Relaxed structures: amorphous Y0.7In0.3O1.5 on 4H-SiC

The learned potential PET-MAD made the insulator by melting and quenching. DFT then relaxed each cell, the stacks only partly.

A cell of the glass alone (12 In, 60 O and 28 Y atoms), relaxed in r2SCAN:
100
Lattice="11.6031 0.058 -0.0515 0.058 11.5389 0.0704 -0.0515 0.0704 11.3623" pbc="T T T"
O 7.596 5.683 0.038
O 7.366 2.717 0.127
O 1.469 8.749 0.078
O 10.427 6.044 0.233
Y 6.191 0.561 0.75
In 3.019 1.715 0.666
Y 5.793 6.873 0.712
Y 3.178 9.982 0.802
In 5.917 3.631 1.479
O 11.17 10.018 1.717
O 4.08 0.293 1.881
Y 8.875 5.684 1.894
Y 0.612 7.828 1.883
Y 8.996 9.201 1.872
O 7.73 11.004 1.88
O 3.919 3.117 2.246
O 7.341 7.638 2.178
O 10.1 7.313 2.592
O 2.398 9.141 2.621
O 6.51 1.879 2.665
O 4.495 6.418 2.695
O 6.89 4.936 2.804
O 1.511 6.222 3.224
Y 3.172 4.902 3.431
O 9.756 4.471 3.52
In 7.86 0.348 3.674
Y 4.733 1.329 3.834
Y 0.063 10.448 3.886
O 9.404 10.356 3.948
Y 6.155 7.034 3.959
O 0.307 8.377 4.101
Y 11.109 6.335 4.406
Y 2.472 8.114 4.486
O 0.114 1.047 4.589
Y 7.526 3.88 4.63
O 8.566 1.821 4.986
Y 10.616 2.997 5.026
O 6.211 11.381 5.025
O 3.112 2.113 5.066
O 4.522 7.918 5.322
O 5.875 2.669 5.385
O 7.325 8.473 5.43
O 2.287 10.315 5.371
O 0.441 4.515 5.494
O 6.456 5.633 5.602
O 3.427 5.099 5.664
In 1.777 0.813 5.778
In 9.189 9.369 5.782
O 9.826 7.316 5.904
O 9.034 4.466 6.171
Y 5.634 9.525 6.29
O 11.176 10.06 6.295
O 1.23 7.346 6.477
Y 7.06 1.188 6.713
Y 4.191 3.178 6.74
Y 7.939 6.594 6.922
In 4.664 6.298 6.956
In 1.591 5.205 7.06
O 8.673 11.056 7.103
O 10.941 2.298 7.221
In 10.573 0.247 7.279
In 1.621 9.604 7.279
O 4.981 1.328 7.518
In 11.043 7.582 7.627
O 1.236 0.21 7.712
O 6.024 7.619 7.776
In 9.751 3.946 8.038
O 2.265 3.302 8.127
O 3.406 9.119 8.241
O 6.272 10.489 8.186
O 5.175 4.46 8.307
O 9.083 8.216 8.271
O 11.404 5.58 8.44
O 3.054 6.09 8.362
O 7.982 2.587 8.501
O 8.391 5.455 8.797
O 0.466 8.854 8.943
Y 0.932 1.868 9.234
In 5.198 0.574 9.329
Y 8.33 10.109 9.282
O 10.216 0.128 9.428
Y 5.257 8.947 9.464
Y 6.787 4.289 9.803
Y 2.288 7.679 9.779
O 10.659 3.079 9.872
Y 3.41 4.402 9.927
O 7.272 0.298 10.212
Y 8.861 1.778 10.28
Y 8.841 7.116 10.276
O 7.032 8.372 10.519
O 4.591 2.138 10.681
Y 0.152 4.819 10.679
O 1.754 3.107 10.937
O 1.975 5.845 10.851
Y 11.506 10.291 10.854
O 4.851 10.751 10.867
O 9.558 9.209 11.011
O 1.667 0.242 11.098
O 4.08 8.107 11.105
O 5.078 4.925 11.28

A cell of the glass alone (12 In, 60 O and 28 Y atoms), relaxed in r2SCAN:
100
Lattice="11.5201 -0.252 -0.0676 -0.252 11.2357 -0.1413 -0.0676 -0.1413 11.4685" pbc="T T T"
O 11.132 10.9 0.021
O 2.363 10.276 0.085
O 0.478 2.591 0.154
O 4.511 8.341 0.2
O 8.162 10.582 0.161
O 7.461 7.684 0.538
Y 5.311 3.937 0.627
O 10.718 8.094 0.56
In 7.241 1.083 0.783
O 9.649 5.118 0.781
O 9.181 2.14 0.872
Y 3.098 6.707 1.037
Y 2.336 3.25 1.098
Y 8.986 9.066 1.471
Y 0.776 9.66 1.501
Y 4.164 10.234 1.501
Y 10.862 1.116 1.813
O 6.848 3.095 1.867
O 4.945 5.788 2.069
O 2.099 5.079 2.325
O 2.021 8.065 2.346
Y 8.708 4.048 2.444
O 6.075 0.328 2.495
O 4.08 2.891 2.625
O 1.239 2.142 2.711
O 10.457 10.287 2.697
Y 6.472 7.24 2.917
O 2.467 10.676 3.038
O 8.486 6.233 3.184
O 4.839 8.877 3.199
O 7.768 9.115 3.331
O 10.354 2.937 3.392
In 0.683 4.133 3.569
Y 6.126 2.25 3.798
Y 3.955 5.041 3.952
Y 2.82 1.459 4.078
Y 2.858 8.712 4.185
Y 6.149 10.373 4.329
O 7.814 3.618 4.424
In 9.875 6.521 4.637
O 7.983 0.72 4.703
O 0.153 5.817 4.687
Y 9.329 10.199 4.743
O 2.31 3.714 4.9
O 5.781 6.475 4.875
O 4.769 0.936 5.087
O 5.183 3.75 5.219
Y 9.362 2.346 5.408
O 3.041 6.64 5.376
O 10.295 8.329 5.641
O 10.714 0.57 5.75
Y 6.983 4.855 6.078
O 4.906 9.624 6.091
O 2.109 9.398 6.183
O 7.738 9.503 6.246
In 1.508 5.165 6.273
O 2.41 1.295 6.416
O 9.018 5.927 6.43
O 11.299 3.361 6.659
Y 4.753 7.52 6.652
In 3.408 10.922 6.841
Y 4.151 2.815 6.852
O 8.405 3.338 7.107
Y 0.414 8.506 7.108
In 0.504 1.695 7.153
O 6.576 6.668 7.617
Y 8.552 7.824 7.557
O 0.601 6.437 7.714
O 2.62 4.074 7.76
Y 6.581 10.456 7.793
O 5.731 3.954 7.943
O 5.25 1.028 7.999
Y 10.053 4.67 8.011
O 3.699 6.759 8.598
O 10.804 8.795 8.791
O 8.226 0.63 8.864
Y 7.329 2.59 8.886
O 5.204 9.081 8.869
O 2.766 10.815 8.9
O -0.028 0.886 8.95
In 5.394 5.674 9.049
O 7.888 9.165 9.155
O 9.288 6.533 9.294
Y 2.048 5.359 9.413
O 8.844 3.832 9.745
Y 9.531 10.626 9.714
Y 3.266 8.806 9.914
In 4.634 0.814 10.015
O -0.046 5.068 9.982
In 11.137 7.096 10.218
Y 1.458 0.564 10.507
O 1.733 7.299 10.616
O 6.328 5.14 10.745
In 6.425 8.958 10.709
O 6.135 2.153 10.769
In 8.252 5.856 10.959
O 3.221 1.828 11.095
In 10.346 3.412 11.085
O 3.268 4.729 11.188
O 5.346 10.752 11.175

A cell of the glass alone (12 In, 60 O and 28 Y atoms), relaxed in r2SCAN:
100
Lattice="11.5642 -0.3507 0.2179 -0.3507 11.3502 0.1654 0.2179 0.1654 11.071" pbc="T T T"
O 7.742 0.901 0.306
O 0.701 3.774 0.547
Y 3.244 7.657 0.485
Y -0.114 7.852 0.54
O 9.678 6.095 0.6
O 5.633 3.613 0.753
Y 5.837 10.739 0.853
O 3.654 5.559 1.078
O 4.534 0.756 1.305
Y 11.387 1.557 1.571
Y 7.628 2.791 1.568
O 1.548 7.166 1.765
O 9.667 10.875 1.809
Y 5.848 5.622 1.937
O 0.858 11.184 1.861
O 9.699 2.761 1.982
In 8.359 9.056 2.079
Y 1.542 4.727 2.328
O 10.187 8.1 2.417
O 7.208 7.316 2.507
O 3.658 9.165 2.498
In 2.798 11.064 2.524
In 9.169 6.172 2.701
O 6.628 10.082 2.721
O 7.66 4.642 3.104
O 0.513 2.757 3.208
O 6.865 1.712 3.303
O 10.928 5.143 3.25
O 4.569 6.559 3.502
In 2.446 7.858 3.647
Y 10.891 9.94 3.641
O 3.117 3.435 3.696
Y 5.579 8.525 3.951
Y 7.937 -0.015 4.185
O 3.293 0.579 4.246
Y 4.976 2.138 4.197
Y 10.038 3.18 4.165
O 1.842 6.003 4.28
O 0.578 8.606 4.337
O 8.857 9.462 4.269
O 9.804 1.041 4.729
In 3.651 5.128 4.788
Y 1.459 2.159 5.108
O 5.467 4.027 5.199
In 11.421 6.08 5.175
O 9.3 6.511 5.177
O 5.721 10.404 5.279
O 0.253 11.274 5.314
O 3.549 8.57 5.438
O 0.039 4.328 5.473
Y 7.381 5.191 5.463
O 6.546 7.432 5.631
In 3.815 10.742 5.903
O 8.76 3.667 6.184
Y 8.489 8.39 6.173
Y 0.943 9.389 6.343
O 5.367 1.345 6.393
O 8.011 10.534 6.476
Y 10.322 0.079 6.641
O 2.801 2.638 6.78
O 3.545 5.587 6.814
O 0.532 7.249 6.999
Y 4.93 7.279 7.161
O 11.561 1.72 7.315
Y 4.785 3.517 7.31
O 10.412 9.16 7.281
In 10.521 3.682 7.403
O 6.259 5.472 7.505
O 2.585 10.367 7.508
Y 6.395 11.246 7.58
O 5.512 9.277 8.194
Y 1.843 5.971 8.286
O 8.755 0.582 8.538
Y 1.626 2.387 8.64
O 9.809 5.346 8.563
O 8.164 7.587 8.555
O 0.539 4.263 8.67
Y 10.448 7.493 8.807
O 6.179 3.27 9.069
Y 7.706 5.289 9.143
O 3.504 3.723 9.337
O 3.711 6.909 9.316
Y 3.726 10.322 9.381
In 7.743 2.045 9.549
O 5.789 0.493 9.554
O 0.492 6.805 9.83
O 2.921 0.852 9.86
In 6.7 8.359 9.861
In 4.626 5.2 10.293
O 11.641 0.969 10.402
O 8.72 3.662 10.416
O 10.882 9.316 10.399
Y 4.661 2.17 10.573
Y 10.814 4.535 10.695
O 6.389 6.381 10.669
O 2.157 9.353 10.688
Y 9.391 11.073 10.669
In 0.937 11.014 10.783
O 5.047 9.209 10.915
O 7.851 9.565 11.113

A cell of the glass alone (12 In, 60 O and 28 Y atoms), relaxed in r2SCAN:
100
Lattice="11.4158 -0.1374 0.1287 -0.1374 11.308 0.0519 0.1287 0.0519 11.3853" pbc="T T T"
In 1.164 9.57 0.523
O 9.253 7.238 0.729
O 3.279 8.857 0.735
O 11.08 1.528 0.917
O 0.157 5.559 0.995
In 2.124 5.03 1.059
O 7.087 8.969 1.126
O 2.793 3.051 1.168
O 5.302 0.123 1.322
Y 7.085 6.807 1.403
Y 4.901 2.258 1.466
O 7.364 2.075 1.789
Y 7.335 11.112 1.755
O 8.29 4.911 1.873
O 5.653 4.139 2.295
O 2.865 6.114 2.64
Y 10.073 6.055 2.631
O 1.14 9.579 2.557
In 10.513 1.1 2.818
Y 3.317 8.284 2.814
O 9.403 10.603 2.817
O 5.416 7.355 2.985
O 3.68 1.405 3.488
Y 7.569 3.532 3.451
In 4.721 5.404 3.534
O 0.792 4.206 3.579
O 8.353 7.545 3.612
In 1.991 11.133 3.625
O 0.733 1.329 4.02
O 11.355 7.128 4.114
In 6.646 8.686 4.078
O 3.702 9.981 4.126
O 6.756 10.731 4.129
O 9.327 2.186 4.163
Y 10.47 9.199 4.34
Y 2.374 2.89 4.442
O 9.208 4.92 4.424
In 1.59 6.024 4.48
In 5.078 0.332 4.672
O 6.346 2.063 4.951
O 3.511 4.683 5.037
In 10.681 3.65 5.105
O 6.33 5.047 5.091
O 3.081 7.421 5.087
O 0.958 10.159 5.238
Y 8.107 6.423 5.587
Y 8.204 0.857 5.677
O 9.742 10.795 5.811
O 6.339 7.942 6.044
O 0.622 5.128 6.14
O 9.55 8.089 6.224
Y 2.669 9.262 6.336
Y 0.351 0.596 6.486
O 2.294 2.054 6.471
Y 4.542 6.266 6.528
In 6.333 3.48 6.612
O 4.417 10.833 6.61
O 10.948 2.556 6.83
O 8.05 2.468 7.268
Y 10.986 6.652 7.289
O 9.03 5.477 7.379
O 7.347 10.968 7.513
O 1.255 8.083 7.593
In 8.967 9.564 7.587
O 1.758 10.85 7.85
Y 1.5 3.747 7.885
O 3.276 5.177 7.928
O 4.046 8 7.895
Y 5.744 9.428 7.852
O 5.322 2.373 8.029
O 6.09 5.215 7.95
Y 3.578 0.966 8.052
Y 9.671 3.503 8.464
O 10.311 10.919 8.513
O 0.521 5.569 8.859
O 7.473 8.542 9.011
Y 0.41 9.554 9.029
Y 7.694 6.298 9.083
O 10.065 7.905 9.143
Y 6.93 1.217 9.192
Y 2.507 6.861 9.157
O 2.92 2.691 9.343
O 0.124 2.554 9.398
O 5.023 10.976 9.411
Y 4.634 4.159 9.533
O 8.627 2.346 9.981
O 9.154 4.981 10.093
Y 10.189 0.839 10.468
O 1.163 8.039 10.519
O 3.273 5.5 10.711
Y 10.831 6.305 10.708
O 5.851 2.74 10.799
O 6.659 5.739 10.938
Y 8.796 9.089 10.918
O 8.095 11.184 10.949
O 2.449 0.035 11.007
Y 1.684 2.095 11.056
O 10.868 10.08 11.122
In 4.3 10.521 11.278
Y 7.761 3.789 11.486

A cell of the glass alone (12 In, 60 O and 28 Y atoms), relaxed in r2SCAN:
100
Lattice="11.5874 -0.1714 -0.2381 -0.1714 11.4401 0.0345 -0.2381 0.0345 11.1514" pbc="T T T"
Y 6.211 10.875 -0.081
O 4.238 9.687 0.401
O 2.679 1.359 0.489
Y 8.585 8.181 0.472
O 6.929 6.727 0.617
In 10 -0.017 0.653
Y 10.929 5.353 0.757
O 4.12 6.288 0.866
In 0.328 8.918 0.923
O 6.343 3.547 1.036
O 8.062 0.664 1.222
O 5.208 0.848 1.331
O 9.19 3.847 1.27
O 6.93 9.365 1.531
Y 5.194 8.033 1.727
O 9.322 6.559 1.86
Y 3.24 11.044 1.855
O 11.154 1.143 1.997
Y 1.599 2.413 1.973
O 9.78 9.631 2.004
O 0.383 7.285 2.213
Y 7.622 5.215 2.264
O 0.243 4.133 2.417
O 1.28 10.041 2.354
In 6.591 1.836 2.535
In 10.037 2.764 2.913
In 7.962 10.311 3.04
O 3.91 9.241 3.206
O 2.85 3.687 3.263
O 5.974 6.634 3.334
O 2.353 0.928 3.414
In 10.302 7.492 3.434
O 8.188 2.329 3.76
Y 4.377 5.233 3.76
Y 1.914 8.284 3.792
O 6.442 -0.018 3.927
O 5.607 3.334 3.887
Y 0.032 11.23 3.896
O 8.486 8.382 4.305
O 8.112 5.184 4.36
O 9.294 11.184 4.387
Y 1.156 4.595 4.483
O 11.147 5.965 4.581
O 2.655 6.349 4.589
Y 3.845 2.106 4.685
O 11.006 3.149 4.749
O -0.107 9.085 4.76
Y 4.669 10.142 5.204
Y 7.049 7.076 5.402
Y 7.904 0.882 5.569
In 6.83 3.929 5.686
Y 9.782 4.729 5.719
O 2.689 9.006 5.714
Y 9.607 9.54 5.877
O 4.998 5.302 5.968
O 0.394 11.417 6.012
O 3.781 0.397 6.089
O 2.59 3.161 6.062
O 5.301 8.231 6.158
O 5.594 2.475 6.538
O 8.558 2.818 6.559
Y 3.389 7.096 6.73
O 7.819 5.562 6.838
O 6.279 10.897 6.756
In 1.069 9.624 6.918
O 9.308 -0.007 7.11
O 8.073 8.554 7.212
Y 1.9 1.231 7.271
Y 4.082 3.909 7.637
O 10.7 5.591 7.647
O 10.787 8.993 7.698
In 5.246 0.799 7.852
O 2.423 5.329 7.952
O 1.688 7.892 8.043
Y 9.858 1.922 8.118
Y 6.099 8.973 8.114
O 0.365 2.536 8.211
O 1.815 10.84 8.471
O 3.619 1.975 8.611
In 0.606 4.482 8.597
Y 8.632 5.498 8.823
O 4.269 7.624 8.888
Y 9.159 10.082 8.856
In -0.14 7.51 9.071
O 4.844 10.512 9.09
O 9.504 3.627 9.485
Y 2.977 9.45 9.56
O 6.921 4.519 9.656
O 9.249 0.775 9.902
O 6.146 1.457 9.87
O 3.938 4.357 9.964
O 7.383 9.436 9.961
Y 2.711 6.294 10.128
O 9.772 6.947 10.201
O 0.675 5.434 10.437
O 1.34 8.193 10.621
Y 4.233 2.274 10.748
Y 7.849 2.729 10.723
O 10.312 9.786 10.687
In 5.51 5.292 10.94

A cell of the glass alone (12 In, 60 O and 28 Y atoms), relaxed in r2SCAN:
100
Lattice="11.568 -0.0972 -0.1792 -0.0972 11.4042 -0.2165 -0.1792 -0.2165 11.282" pbc="T T T"
O 10.842 2.412 -0.104
O 3.736 5.322 0.104
O 3.878 11.201 0.06
Y 6.053 0.474 0.209
O 5.611 2.644 0.229
O 9.288 6.189 0.176
In 2.028 6.516 0.174
O 6.261 9.552 0.3
O 0.488 5.131 0.47
O 6.458 6.34 0.534
O 0.499 8.071 0.656
In 8.99 1.82 0.817
O 2.06 2.242 0.849
O 1.17 10.832 1.003
In 10.667 10.176 1.107
O 3.375 7.955 1.185
O 8.927 9.022 1.323
Y 7.899 4.945 1.603
Y 10.914 6.451 1.775
O 7.453 0.533 1.953
In 2.922 0.656 1.993
Y 0.321 2.911 2.001
O 10.381 0.722 2.149
Y 4.816 6.483 2.07
Y 1.798 9.036 2.337
Y 7.138 9.766 2.322
O 8.921 3.141 2.494
O 9.135 6.095 3.031
O 3.47 5.226 3.134
O 4.227 1.785 3.209
O 0.057 4.676 3.216
O 6.28 5.11 3.206
O 11.42 9.642 3.237
O 5.778 8.123 3.341
O 3.094 10.571 3.317
O 0.952 7.204 3.385
O 1.351 1.61 3.513
Y 8.125 1.535 3.888
In 4.866 3.663 3.912
In 11.467 0.233 4.013
O 7.017 10.843 4.29
Y 1.798 5.194 4.487
Y 9.985 4.796 4.573
Y 4.379 9.396 4.687
O 6.398 2.363 5.023
Y 6.534 6.682 5.037
Y 3.028 1.264 5.089
O 9.741 0.484 5.157
O 3.111 3.508 5.165
Y 0.352 8.34 5.189
O 2.539 8.399 5.243
O 9.096 3.011 5.45
In 8.497 10.192 5.58
O 10.988 6.435 5.798
O 0.253 3.952 5.924
O 5.535 4.877 5.989
O 7.687 8.288 6.022
O 1.026 0.509 6.106
O 8.312 5.675 6.143
O 4.281 10.993 6.109
In 7.347 3.84 6.319
O 5.041 7.859 6.276
O 10.239 9.333 6.349
Y 10.731 2.188 6.711
Y 6.072 0.967 6.802
O 4.05 1.943 7.067
In 3.938 4.016 7.076
O 2.555 5.632 7.109
Y 9.364 7.342 7.189
O 7.411 10.805 7.291
Y 3.04 7.824 7.393
O 0.914 8.489 7.439
In 0.284 10.596 7.353
Y 0.408 5.37 7.62
O 7.416 2.502 7.844
Y 6.232 8.894 7.795
O 10.716 0.54 8.322
O 10.82 3.667 8.319
Y 3.489 0.203 8.514
O 4.16 9.454 8.544
O 10.753 6.581 8.815
O 8.265 8.569 8.902
Y 8.909 10.831 8.95
O 4.894 3.943 9.059
O 1.458 10.504 9.087
O 5.469 0.737 9.211
O 2.279 1.804 9.449
O 5.718 7.455 9.467
In 6.628 2.55 9.729
O 2.36 7.45 9.74
Y 0.354 8.507 9.74
In 5.142 5.647 10.115
Y 10.124 4.294 10.253
O 10.511 10.09 10.272
Y 0.673 0.744 10.541
O 7.896 0.653 10.491
Y 4.047 8.897 10.668
Y 3.431 2.917 10.882
O 8.109 3.47 10.932
Y 7.746 7.692 10.9

A periodic stack with two interfaces, and hydrogen caps where the channel is cut (120 C, 24 H, 12 In, 72 O, 120 Si and 28 Y atoms), relaxed in r2SCAN:
376
Lattice="9.2284 5.328 0 -9.2284 5.328 0 0 0 46.5679" pbc="T T T"
Si -1.535 7.978 0.037
Si -4.616 7.943 0.052
C -0.001 1.738 0.616
C -4.604 4.412 0.575
C -1.53 4.417 0.609
C 1.515 4.402 0.614
C 4.614 4.404 0.628
C -6.17 7.082 0.632
C -3.066 7.056 0.632
C 0.016 7.097 0.624
C 3.078 7.069 0.624
C 6.14 7.077 0.583
C -1.542 9.745 0.645
C 1.551 9.745 0.625
Si 0.003 1.775 2.492
Si 3.068 1.776 2.504
Si -7.688 4.441 2.497
Si -4.611 4.439 2.475
Si -1.537 4.443 2.49
Si 1.532 4.436 2.492
Si 4.614 4.44 2.506
Si 7.691 4.443 2.512
Si -3.074 7.094 2.506
Si 0.007 7.107 2.503
Si 3.077 7.105 2.494
Si 6.147 7.104 2.487
C -1.538 0.888 3.142
C 1.538 0.888 3.142
C -6.152 3.552 3.142
C -3.076 3.552 3.142
C 0 3.552 3.142
C 3.076 3.552 3.142
C 6.152 3.552 3.142
C -4.614 6.216 3.142
C -1.538 6.216 3.142
C 1.538 6.216 3.142
C 4.614 6.216 3.142
C 0 8.88 3.142
Si -1.538 0.888 5.036
Si 1.538 0.888 5.036
Si -6.152 3.552 5.036
Si -3.076 3.552 5.036
Si 0 3.552 5.036
Si 3.076 3.552 5.036
Si 6.152 3.552 5.036
Si -4.614 6.216 5.036
Si -1.538 6.216 5.036
Si 1.538 6.216 5.036
Si 4.614 6.216 5.036
Si 0 8.88 5.036
C -3.076 1.776 5.666
C 0 1.776 5.666
C 3.076 1.776 5.666
C -7.69 4.44 5.666
C -4.614 4.44 5.666
C -1.538 4.44 5.666
C 1.538 4.44 5.666
C 4.614 4.44 5.666
C 7.69 4.44 5.666
C -3.076 7.104 5.666
C 0 7.104 5.666
C 3.076 7.104 5.666
Si -3.076 1.776 7.554
Si 0 1.776 7.554
Si 3.076 1.776 7.554
Si -7.69 4.44 7.554
Si -4.614 4.44 7.554
Si -1.538 4.44 7.554
Si 1.538 4.44 7.554
Si 4.614 4.44 7.554
Si 7.69 4.44 7.554
Si -3.076 7.104 7.554
Si 0 7.104 7.554
Si 3.076 7.104 7.554
C 0 0 8.178
C -4.614 2.664 8.178
C -1.538 2.664 8.178
C 1.538 2.664 8.178
C 4.614 2.664 8.178
C -6.152 5.328 8.178
C -3.076 5.328 8.178
C 0 5.328 8.178
C 3.076 5.328 8.178
C 6.152 5.328 8.178
C -1.538 7.992 8.178
C 1.538 7.992 8.178
Si 0 0 10.071
Si -4.614 2.664 10.071
Si -1.538 2.664 10.071
Si 1.538 2.664 10.071
Si 4.614 2.664 10.071
Si -6.152 5.328 10.071
Si -3.076 5.328 10.071
Si 0 5.328 10.071
Si 3.076 5.328 10.071
Si 6.152 5.328 10.071
Si -1.538 7.992 10.071
Si 1.538 7.992 10.071
C -3.076 1.776 10.702
C 0 1.776 10.702
C 3.076 1.776 10.702
C -7.69 4.44 10.702
C -4.614 4.44 10.702
C -1.538 4.44 10.702
C 1.538 4.44 10.702
C 4.614 4.44 10.702
C 7.69 4.44 10.702
C -3.076 7.104 10.702
C 0 7.104 10.702
C 3.076 7.104 10.702
H -3.076 1.776 11.772
H 0 1.776 11.772
H 3.076 1.776 11.772
H -7.69 4.44 11.772
H -4.614 4.44 11.772
H -1.538 4.44 11.772
H 1.538 4.44 11.772
H 4.614 4.44 11.772
H 7.69 4.44 11.772
H -3.076 7.104 11.772
H 0 7.104 11.772
H 3.076 7.104 11.772
H -3.076 1.776 15.632
H 0 1.776 15.632
H 3.076 1.776 15.632
H -7.69 4.44 15.632
H -4.614 4.44 15.632
H -1.538 4.44 15.632
H 1.538 4.44 15.632
H 4.614 4.44 15.632
H 7.69 4.44 15.632
H -3.076 7.104 15.632
H 0 7.104 15.632
H 3.076 7.104 15.632
C -3.076 1.776 16.702
C 0 1.776 16.702
C 3.076 1.776 16.702
C -7.69 4.44 16.702
C -4.614 4.44 16.702
C -1.538 4.44 16.702
C 1.538 4.44 16.702
C 4.614 4.44 16.702
C 7.69 4.44 16.702
C -3.076 7.104 16.702
C 0 7.104 16.702
C 3.076 7.104 16.702
Si 0 0 17.333
Si -4.614 2.664 17.333
Si -1.538 2.664 17.333
Si 1.538 2.664 17.333
Si 4.614 2.664 17.333
Si -6.152 5.328 17.333
Si -3.076 5.328 17.333
Si 0 5.328 17.333
Si 3.076 5.328 17.333
Si 6.152 5.328 17.333
Si -1.538 7.992 17.333
Si 1.538 7.992 17.333
C 0 0 19.227
C -4.614 2.664 19.227
C -1.538 2.664 19.227
C 1.538 2.664 19.227
C 4.614 2.664 19.227
C -6.152 5.328 19.227
C -3.076 5.328 19.227
C 0 5.328 19.227
C 3.076 5.328 19.227
C 6.152 5.328 19.227
C -1.538 7.992 19.227
C 1.538 7.992 19.227
Si -3.076 1.776 19.85
Si 0 1.776 19.85
Si 3.076 1.776 19.85
Si -7.69 4.44 19.85
Si -4.614 4.44 19.85
Si -1.538 4.44 19.85
Si 1.538 4.44 19.85
Si 4.614 4.44 19.85
Si 7.69 4.44 19.85
Si -3.076 7.104 19.85
Si 0 7.104 19.85
Si 3.076 7.104 19.85
C -3.076 1.776 21.738
C 0 1.776 21.738
C 3.076 1.776 21.738
C -7.69 4.44 21.738
C -4.614 4.44 21.738
C -1.538 4.44 21.738
C 1.538 4.44 21.738
C 4.614 4.44 21.738
C 7.69 4.44 21.738
C -3.076 7.104 21.738
C 0 7.104 21.738
C 3.076 7.104 21.738
Si -1.538 0.888 22.369
Si 1.538 0.888 22.369
Si -6.152 3.552 22.369
Si -3.076 3.552 22.369
Si 0 3.552 22.369
Si 3.076 3.552 22.369
Si 6.152 3.552 22.369
Si -4.614 6.216 22.369
Si -1.538 6.216 22.369
Si 1.538 6.216 22.369
Si 4.614 6.216 22.369
Si 0 8.88 22.369
C -1.538 0.888 24.262
C 1.538 0.888 24.262
C -6.152 3.552 24.262
C -3.076 3.552 24.262
C 0 3.552 24.262
C 3.076 3.552 24.262
C 6.152 3.552 24.262
C -4.614 6.216 24.262
C -1.538 6.216 24.262
C 1.538 6.216 24.262
C 4.614 6.216 24.262
C 0 8.88 24.262
Si -3.079 1.78 24.89
Si 0 1.785 24.896
Si 3.076 1.781 24.93
Si -7.69 4.449 24.929
Si 1.542 4.444 24.911
Si 4.612 4.443 24.898
Si 7.692 4.445 24.893
Si -4.618 4.452 24.916
Si -1.537 4.453 24.894
Si -3.077 7.111 24.913
Si 0.002 7.111 24.898
Si 3.078 7.113 24.91
C -3.083 1.786 26.754
C -0.01 1.81 26.761
C 3.073 1.792 26.83
C -7.7 4.463 26.832
C -4.622 4.472 26.808
C -1.535 4.478 26.758
C 1.553 4.455 26.804
C 4.615 4.451 26.768
C 7.692 4.454 26.767
C -3.075 7.125 26.805
C 0.007 7.119 26.769
C 3.085 7.129 26.795
Si -0.032 0.063 27.427
Si -4.597 2.708 27.419
Si -1.559 2.711 27.379
Si 6.155 5.346 27.381
Si -3.072 5.351 27.434
Si 0.014 5.354 27.408
Si 3.101 5.356 27.427
Si -1.519 8.02 27.402
Si 1.515 2.687 27.454
Si 4.617 2.702 27.465
Si -6.161 5.354 27.526
Si 1.54 8.009 27.455
O -0.141 0.167 29.043
O -4.505 2.76 29.042
O -1.631 2.793 28.971
O 6.134 5.271 29.009
O 0.08 5.396 29.041
O -1.485 8.036 29.049
O 1.448 2.648 29.089
O 4.622 2.747 29.101
O -3.04 5.333 29.068
O 3.167 5.407 29.061
O 1.497 7.959 29.078
O -6.191 5.395 29.16
In 4.798 6.349 30.24
In -1.475 6.193 30.263
Y 3.031 1.876 30.424
Y -2.899 8.961 30.525
Y 0.683 9.501 30.478
Y -0.38 2.315 30.556
Y 1.666 6.083 30.55
Y -3.511 3.89 30.757
O 1.27 0.833 31.339
O -2.719 1.871 31.322
O -1.386 4.342 31.377
O -3.113 6.976 31.426
O 3.298 7.334 31.368
O -0.003 7.239 31.466
O 1.551 3.992 31.666
O 4.879 4.798 31.754
O -1.152 9.784 31.75
O -4.613 4.567 32.656
O 3.409 2.131 32.847
In 3.228 4.346 32.971
Y 6.803 5.956 33.103
Y -0.116 4.61 33.173
Y -3.823 6.508 33.381
Y -0.632 8.138 33.417
Y 3.409 8.121 33.359
Y 1.521 1.047 33.472
O -0.426 2.168 33.523
O 1.712 6.061 33.504
O 1.309 9.451 33.787
O -1.622 6.129 33.871
O -2.556 9.111 33.937
O 5.127 6.93 34.088
O 3.562 4.497 34.985
O 0.13 4.477 35.479
O 3.072 8.046 35.64
O 1.366 1.002 35.748
Y 5.559 4.053 35.731
Y 1.91 5.884 35.707
Y -0.677 2.398 35.832
O -3.508 7.14 35.808
O 7.149 5.917 35.938
O 0.139 7.548 35.883
O -2.58 3.589 36.047
Y -1.803 5.642 36.051
Y 1.465 9.418 36.053
In 5.159 7.426 36.152
O 3.628 3.468 37.608
Y 2.166 1.828 37.757
O -0.165 2.07 37.974
In 7.741 5.56 37.967
O -5.343 5.883 37.974
O 1.896 6.235 38.022
In -3.849 7.365 37.984
O 6.201 4.103 38.126
In 4.038 5.501 38.077
In 0.082 7.441 38.053
O 0.239 9.623 38.058
O -1.772 6.414 38.163
O 7.063 6.481 39.748
O 2.805 8.919 39.706
O 1.761 1.205 39.82
O 4.026 5.526 40.128
O -3.825 7.334 40.119
O 0.151 7.484 40.1
Y -5.203 5.37 40.159
Y -0.21 2.114 40.339
O -3.2 4.457 40.532
Y 2.43 7.032 40.489
Y 0.922 9.698 40.531
Y -1.848 6.37 40.603
Y 5.675 4.207 40.754
In -3.265 2.436 41.138
O -0.048 0.511 41.724
O 4.064 7.643 42.087
O -1.907 8.225 42.111
O -1.394 2.849 42.174
O -6.018 5.455 42.225
O 1.49 8.285 42.212
O -0.654 5.627 42.252
O 6.195 5.794 42.264
O 4.375 3.688 42.587
Y -1.222 0.925 43.468
Y 3.075 1.89 43.547
In -6.18 3.74 43.499
Y 4.403 5.977 43.548
Y -0.036 7.344 43.47
In -1.435 4.357 43.699
In -3.122 8.615 43.761
O -2.978 5.252 44.826
O 4.499 7.897 44.84
O -1.515 2.626 44.926
O 1.525 2.555 44.864
O 3.038 5.209 44.947
O 6.155 5.229 44.891
O -6.146 5.363 44.91
O -0.032 5.441 44.907
O 1.606 8.003 44.902
O -0.045 10.535 44.92
O -4.598 7.807 44.996
O -1.548 7.984 44.972
Si -3.058 5.301 46.445
Si 1.517 2.641 46.477
Si -6.154 5.322 46.536
Si 0.008 5.337 46.526
Si 3.048 5.29 46.539
Si 1.564 7.987 46.526
Si 4.59 7.971 46.476
Si 0.009 10.62 46.515
Si -1.527 2.646 46.557
Si 6.154 5.291 46.559
